Relaxed structures: Pm-3m KMgF3(110) on Pmc21 ScAlN2(110) [wurtzite (10-10)]

3 cells of KMgF3(110) on 2 of ScAlN2(110), with [1-11] along [1-10]; the film is strained by +2.0% and −0.8% in the plane and −0.2% along its normal. The learned potential PET-MAD placed the film on the substrate, for up to three pairs of terminations. DFT then relaxed up to 6 Å on each side of the interface, with the rest of the substrate held and the rest of the film rigid, and the same atoms of each slab alone.

The interface (28 Al, 63 F, 21 K, 21 Mg, 56 N and 28 Sc atoms), relaxed in r2SCAN+rVV10:
217
Lattice="0 6.7844 0 -9.8678 0 0 0 0 53.76" pbc="T T F"
Sc -7.352 4.677 7.382
Sc -2.418 4.677 7.382
N -5.464 1.122 7.499
N -0.53 1.122 7.499
N -5.371 4.73 7.541
N -0.437 4.73 7.541
Al -7.2 1.223 7.864
Al -2.266 1.223 7.864
Al -9.832 6.357 8.348
N -7.933 6.409 8.315
Al -4.899 6.357 8.348
N -2.999 6.409 8.315
Sc -4.944 2.88 8.372
Sc -0.011 2.88 8.372
N -7.704 2.896 8.477
N -2.77 2.896 8.477
Sc -7.413 6.293 10.342
Sc -2.479 6.293 10.342
N -5.261 6.376 10.311
N -0.327 6.376 10.311
N -5.431 2.754 10.4
N -0.498 2.754 10.4
Al -7.301 2.873 10.394
Al -2.368 2.873 10.394
N -7.898 1.298 11.205
N -2.964 1.298 11.205
Al -9.79 1.21 11.274
Al -4.856 1.21 11.274
Sc -4.944 4.517 11.317
Sc -0.01 4.517 11.317
N -7.71 4.477 11.362
N -2.776 4.477 11.362
Sc -7.404 1.184 13.202
N -5.242 1.225 13.179
Sc -2.47 1.184 13.202
N -0.308 1.225 13.179
Al -7.309 4.495 13.248
Al -2.375 4.495 13.248
N -5.431 4.391 13.306
N -0.497 4.391 13.306
N -7.898 2.951 14.115
N -2.964 2.951 14.115
Al -9.776 2.847 14.173
Al -4.842 2.847 14.173
N -7.709 6.117 14.242
N -2.775 6.117 14.242
Sc -4.937 6.158 14.218
Sc -0.003 6.158 14.218
Sc -7.404 2.81 16.099
Sc -2.47 2.81 16.099
N -5.242 2.852 16.075
N -0.308 2.852 16.075
Al -7.309 6.121 16.144
Al -2.375 6.121 16.144
N -5.431 6.018 16.202
N -0.497 6.018 16.202
N -7.898 4.577 17.011
N -2.964 4.577 17.011
N -7.709 0.959 17.138
Sc -4.937 1 17.115
N -2.775 0.959 17.138
Sc -0.003 1 17.115
Al -9.776 4.473 17.069
Al -4.842 4.473 17.069
Al -7.309 0.963 19.04
Al -2.375 0.963 19.04
Sc -7.404 4.436 18.995
Sc -2.47 4.436 18.995
N -5.242 4.478 18.971
N -0.308 4.478 18.971
N -5.431 0.86 19.098
N -0.497 0.86 19.098
N -7.898 6.203 19.907
N -2.964 6.203 19.907
N -7.709 2.585 20.034
Sc -4.937 2.627 20.011
N -2.775 2.585 20.034
Sc -0.003 2.627 20.011
Al -9.776 6.1 19.966
Al -4.842 6.1 19.966
N -0.32 6.096 21.846
Al -7.319 2.602 21.935
Sc -7.407 6.06 21.888
N -5.24 6.105 21.853
Sc -2.475 6.077 21.898
N -5.424 2.513 21.998
N -0.494 2.508 22.01
Al -2.379 2.596 21.962
Al -9.778 0.921 22.813
Al -4.829 0.939 22.811
N -7.9 1.043 22.781
N -2.953 1.045 22.835
N -7.742 4.22 22.909
Sc -4.909 4.284 22.888
Sc -0.048 4.288 22.924
N -2.767 4.236 22.955
N -0.282 0.844 24.708
N -5.27 0.921 24.684
Sc -7.44 0.924 24.783
Al -7.311 4.17 24.815
Sc -2.493 0.879 24.874
N -5.42 4.158 24.885
Al -2.444 4.247 24.953
N -0.534 4.191 24.959
Al -9.738 2.538 25.491
Al -4.78 2.553 25.491
N -7.933 2.656 25.639
N -2.986 2.649 25.737
N -7.615 5.771 25.803
Sc -9.698 5.912 25.838
Sc -5.081 5.969 25.781
N -2.985 5.856 25.93
F -0.498 2.316 27.15
F -5.372 2.38 27.221
F -9.122 0.258 27.528
F -5.716 6.589 27.907
Mg -7.765 5.786 28.06
F -9.569 4.658 28.195
K -7.845 2.364 28.275
Mg -1.229 3.415 28.447
K -4.334 4.436 28.415
K -1.445 0.156 28.473
Mg -4.459 1.251 28.463
F -2.858 2.319 28.729
F -6.875 4.569 29.491
F -2.024 4.647 29.724
F -3.718 0.003 29.766
F -0.338 2.379 29.848
F -8.339 0.034 29.883
F -5.389 2.2 29.854
Mg -6.146 3.474 31.127
K -9.365 4.632 31.11
K -6.123 0.051 31.209
F -1.177 0.065 31.161
Mg -9.356 1.193 31.163
F -7.785 2.403 31.214
F -4.472 4.561 31.152
Mg -2.834 5.716 31.185
K -2.809 2.324 31.295
F -6.94 4.639 32.517
F -8.591 0.09 32.612
F -3.652 0.065 32.573
F -0.366 2.317 32.589
F -5.302 2.356 32.589
F -2.006 4.591 32.566
F -6.113 0.074 33.977
K -1.179 0.074 33.977
Mg -4.469 1.204 33.977
K -7.758 2.335 33.977
F -2.824 2.335 33.977
Mg -1.179 3.466 33.977
F -9.402 4.597 33.977
K -4.469 4.597 33.977
Mg -7.758 5.727 33.977
F -8.58 0.074 35.37
F -3.646 0.074 35.37
F -5.291 2.335 35.37
F -0.357 2.335 35.37
F -6.936 4.597 35.37
F -2.002 4.597 35.37
K -6.113 0.074 36.764
F -1.179 0.074 36.764
Mg -9.402 1.204 36.764
F -7.758 2.335 36.764
K -2.824 2.335 36.764
Mg -6.113 3.466 36.764
K -9.402 4.597 36.764
F -4.469 4.597 36.764
Mg -2.824 5.727 36.764
F -8.58 0.074 38.157
F -3.646 0.074 38.157
F -5.291 2.335 38.157
F -0.357 2.335 38.157
F -6.936 4.597 38.157
F -2.002 4.597 38.157
F -6.113 0.074 39.551
K -1.179 0.074 39.551
Mg -4.469 1.204 39.551
K -7.758 2.335 39.551
F -2.824 2.335 39.551
Mg -1.179 3.466 39.551
F -9.402 4.597 39.551
K -4.469 4.597 39.551
Mg -7.758 5.727 39.551
F -8.58 0.074 40.945
F -3.646 0.074 40.945
F -5.291 2.335 40.945
F -0.357 2.335 40.945
F -6.936 4.597 40.945
F -2.002 4.597 40.945
K -6.097 0.044 42.319
F -1.184 0.083 42.346
F -7.762 2.345 42.346
K -2.808 2.305 42.319
K -9.386 4.567 42.319
F -4.473 4.606 42.346
Mg -9.396 1.198 42.357
Mg -6.107 3.46 42.357
Mg -2.818 5.721 42.357
F -5.225 2.249 43.613
F -1.936 4.51 43.613
F -8.514 6.772 43.613
F -0.277 2.226 43.893
F -6.856 4.488 43.893
F -3.567 6.749 43.893
Mg -4.489 1.245 45.061
Mg -1.2 3.506 45.061
Mg -7.779 5.768 45.061
F -2.691 2.155 45.16
F -9.27 4.417 45.16
F -5.981 6.678 45.16
K -7.633 2.239 45.34
K -4.344 4.501 45.34
K -1.054 6.762 45.34
F -8.557 0.086 46.349
F -5.267 2.348 46.349
F -1.978 4.609 46.349

The strained slab of Pm-3m KMgF3(110) alone (63 F, 21 K and 21 Mg atoms), relaxed in r2SCAN+rVV10:
105
Lattice="0 6.7844 0 -9.8678 0 0 0 0 33.6" pbc="T T F"
F -8.572 0.108 7.238
F -5.283 2.37 7.237
F -1.997 4.632 7.24
K -7.64 2.248 8.201
K -4.352 4.505 8.224
K -1.062 6.768 8.215
F -2.695 2.17 8.406
F -9.275 4.433 8.405
F -5.986 6.695 8.407
Mg -4.489 1.254 8.498
Mg -1.201 3.515 8.499
Mg -7.779 5.777 8.5
F -0.266 2.222 9.647
F -6.846 4.482 9.646
F -3.556 6.744 9.646
F -5.207 2.238 9.973
F -1.92 4.497 9.975
F -8.499 6.758 9.975
K -6.098 0.058 11.242
F -1.18 0.087 11.208
Mg -9.394 1.205 11.2
F -7.758 2.348 11.209
K -2.807 2.32 11.245
Mg -6.105 3.466 11.199
K -9.386 4.578 11.242
F -4.47 4.611 11.207
Mg -2.816 5.728 11.2
F -3.667 0.109 12.566
F -0.378 2.37 12.566
F -6.957 4.631 12.565
F -8.603 0.113 12.661
F -5.313 2.374 12.661
F -2.025 4.635 12.661
F -6.112 0.083 14.014
K -1.179 0.083 14.014
Mg -4.468 1.213 14.014
K -7.757 2.344 14.014
F -2.823 2.344 14.014
Mg -1.179 3.475 14.014
F -9.402 4.606 14.014
K -4.468 4.606 14.014
Mg -7.757 5.736 14.014
F -8.579 0.083 15.408
F -3.645 0.083 15.408
F -5.29 2.344 15.408
F -0.356 2.344 15.408
F -6.935 4.606 15.408
F -2.001 4.606 15.408
K -6.112 0.083 16.801
F -1.179 0.083 16.801
Mg -9.402 1.213 16.801
F -7.757 2.344 16.801
K -2.823 2.344 16.801
Mg -6.112 3.475 16.801
K -9.402 4.606 16.801
F -4.468 4.606 16.801
Mg -2.823 5.736 16.801
F -8.579 0.083 18.195
F -3.645 0.083 18.195
F -5.29 2.344 18.195
F -0.356 2.344 18.195
F -6.935 4.606 18.195
F -2.001 4.606 18.195
F -6.112 0.083 19.588
K -1.179 0.083 19.588
Mg -4.468 1.213 19.588
K -7.757 2.344 19.588
F -2.823 2.344 19.588
Mg -1.179 3.475 19.588
F -9.402 4.606 19.588
K -4.468 4.606 19.588
Mg -7.757 5.736 19.588
F -8.579 0.083 20.982
F -3.645 0.083 20.982
F -5.29 2.344 20.982
F -0.356 2.344 20.982
F -6.935 4.606 20.982
F -2.001 4.606 20.982
K -6.096 0.053 22.356
F -1.183 0.092 22.383
Mg -9.396 1.207 22.394
K -2.807 2.314 22.356
F -7.761 2.353 22.383
Mg -6.106 3.469 22.394
K -9.386 4.576 22.356
F -4.472 4.615 22.383
Mg -2.817 5.73 22.394
F -5.224 2.258 23.65
F -1.935 4.519 23.65
F -8.514 6.781 23.65
F -0.276 2.235 23.93
F -6.855 4.497 23.93
F -3.566 6.758 23.93
Mg -4.489 1.254 25.098
Mg -1.199 3.515 25.098
Mg -7.778 5.776 25.098
F -2.69 2.164 25.197
F -9.269 4.426 25.197
F -5.98 6.687 25.197
K -7.632 2.248 25.377
K -4.343 4.51 25.377
K -1.054 6.771 25.377
F -8.556 0.095 26.386
F -5.266 2.357 26.386
F -1.977 4.618 26.386
